Relaxed structures from a DFT study of NHN adsorbed on Hf/N-terminated HfN(100)

They can include metastable forms and reference structures, such as a clean host or a free molecule. Learned potentials proposed many of the starting structures, and made any amorphous part.

A slab (HHf40N42), relaxed in rev-vdW-DF2 with the first 40 atoms held:
83
Lattice="10.1277 0 0 0 10.1277 0 0 0 22.5" pbc="T T F"
N 0.01 0 6
Hf 5.074 0 6
N 3.048 1.013 6
Hf 8.112 1.013 6
Hf 1.023 2.026 6
N 6.087 2.026 6
Hf 4.061 3.038 6
N 9.125 3.038 6
N 2.035 4.051 6
Hf 7.099 4.051 6
Hf 0.01 5.064 6
N 5.074 5.064 6
Hf 3.048 6.077 6
N 8.112 6.077 6
N 1.023 7.089 6
Hf 6.087 7.089 6
N 4.061 8.102 6
Hf 9.125 8.102 6
Hf 2.035 9.115 6
N 7.099 9.115 6
Hf 0.01 0 8.265
N 5.074 0 8.265
Hf 3.048 1.013 8.265
N 8.112 1.013 8.265
N 1.023 2.026 8.265
Hf 6.087 2.026 8.265
N 4.061 3.038 8.265
Hf 9.125 3.038 8.265
Hf 2.035 4.051 8.265
N 7.099 4.051 8.265
N 0.01 5.064 8.265
Hf 5.074 5.064 8.265
N 3.048 6.077 8.265
Hf 8.112 6.077 8.265
Hf 1.023 7.089 8.265
N 6.087 7.089 8.265
Hf 4.061 8.102 8.265
N 9.125 8.102 8.265
N 2.035 9.115 8.265
Hf 7.099 9.115 8.265
Hf 5.065 0.038 10.514
Hf 8.094 1.027 10.526
Hf 1.05 2.008 10.527
Hf 4.075 3 10.514
Hf 7.088 4.027 10.522
Hf 10.124 5.069 10.524
Hf 3.04 6.074 10.513
N 8.1 6.069 10.55
N 1.036 7.1 10.548
Hf 6.093 7.091 10.517
Hf 9.139 8.102 10.53
Hf 2.053 9.143 10.524
N 0.006 0.002 10.578
N 3.052 1.014 10.596
N 6.089 2.025 10.6
N 9.135 3.037 10.576
N 2.034 4.048 10.567
N 5.073 5.058 10.572
N 4.063 8.106 10.567
N 7.1 9.12 10.571
N 4.006 3.123 12.697
Hf 9.117 3.051 12.717
Hf 2.023 4.066 12.707
Hf 5.076 5.078 12.707
Hf 8.126 6.09 12.704
Hf 1.008 7.08 12.702
Hf 4.056 8.09 12.706
Hf 7.115 9.095 12.709
N 5.084 10.026 12.696
Hf 0.027 10.12 12.72
N 8.133 1.012 12.825
N 1.029 2.019 12.827
N 7.106 4.056 12.824
N 3.049 6.074 12.842
N 6.086 7.09 12.845
N 2.046 9.13 12.827
N 0.005 5.058 12.862
N 9.134 8.115 12.87
Hf 3.126 1.038 13.016
Hf 6.031 2.006 12.979
N 5.021 1.666 14.672
N 3.803 1.261 15.018
H 3.627 1.199 16.028

A slab (HHf40N42), relaxed in rev-vdW-DF2 with the first 40 atoms held:
83
Lattice="10.1277 0 0 0 10.1277 0 0 0 22.5" pbc="T T F"
N 0.01 0 6
Hf 5.074 0 6
N 3.048 1.013 6
Hf 8.112 1.013 6
Hf 1.023 2.026 6
N 6.087 2.026 6
Hf 4.061 3.038 6
N 9.125 3.038 6
N 2.035 4.051 6
Hf 7.099 4.051 6
Hf 0.01 5.064 6
N 5.074 5.064 6
Hf 3.048 6.077 6
N 8.112 6.077 6
N 1.023 7.089 6
Hf 6.087 7.089 6
N 4.061 8.102 6
Hf 9.125 8.102 6
Hf 2.035 9.115 6
N 7.099 9.115 6
Hf 0.01 0 8.265
N 5.074 0 8.265
Hf 3.048 1.013 8.265
N 8.112 1.013 8.265
N 1.023 2.026 8.265
Hf 6.087 2.026 8.265
N 4.061 3.038 8.265
Hf 9.125 3.038 8.265
Hf 2.035 4.051 8.265
N 7.099 4.051 8.265
N 0.01 5.064 8.265
Hf 5.074 5.064 8.265
N 3.048 6.077 8.265
Hf 8.112 6.077 8.265
Hf 1.023 7.089 8.265
N 6.087 7.089 8.265
Hf 4.061 8.102 8.265
N 9.125 8.102 8.265
N 2.035 9.115 8.265
Hf 7.099 9.115 8.265
Hf 5.093 0.004 10.544
Hf 8.115 1.038 10.539
Hf 1.009 2.036 10.522
Hf 4.081 3.017 10.517
Hf 7.125 4.055 10.466
Hf 10.089 5.043 10.522
N 5.055 5.073 10.541
Hf 3.034 6.097 10.504
Hf 6.117 7.08 10.525
N 4.083 8.098 10.541
Hf 9.112 8.07 10.535
Hf 2.053 9.133 10.538
N 3.052 1.025 10.563
N 6.092 2.023 10.63
N 9.128 3.03 10.627
N 2.04 4.056 10.565
N 8.111 6.073 10.622
N 1.011 7.089 10.557
N 7.107 9.117 10.589
N 0.013 10.119 10.584
N 6.92 4.106 12.525
Hf 3.084 0.997 12.719
Hf 2.049 4.057 12.698
N 0.106 5.107 12.726
Hf 5.02 5.095 12.674
Hf 1.049 7.11 12.698
Hf 4.044 8.113 12.695
Hf 7.105 9.076 12.733
Hf 0.043 10.123 12.722
N 8.135 0.924 12.778
N 1.015 2.043 12.85
N 4.085 3.041 12.844
N 3.037 6.08 12.842
N 9.127 8.081 12.835
N 5.111 0.018 12.861
Hf 6.174 2.115 12.9
N 6.108 7.059 12.853
N 2.042 9.129 12.88
Hf 9.11 3.061 12.978
Hf 8.11 5.87 13.006
N 8.322 4.333 14.504
N 7.583 3.09 14.602
H 7.922 2.596 15.439
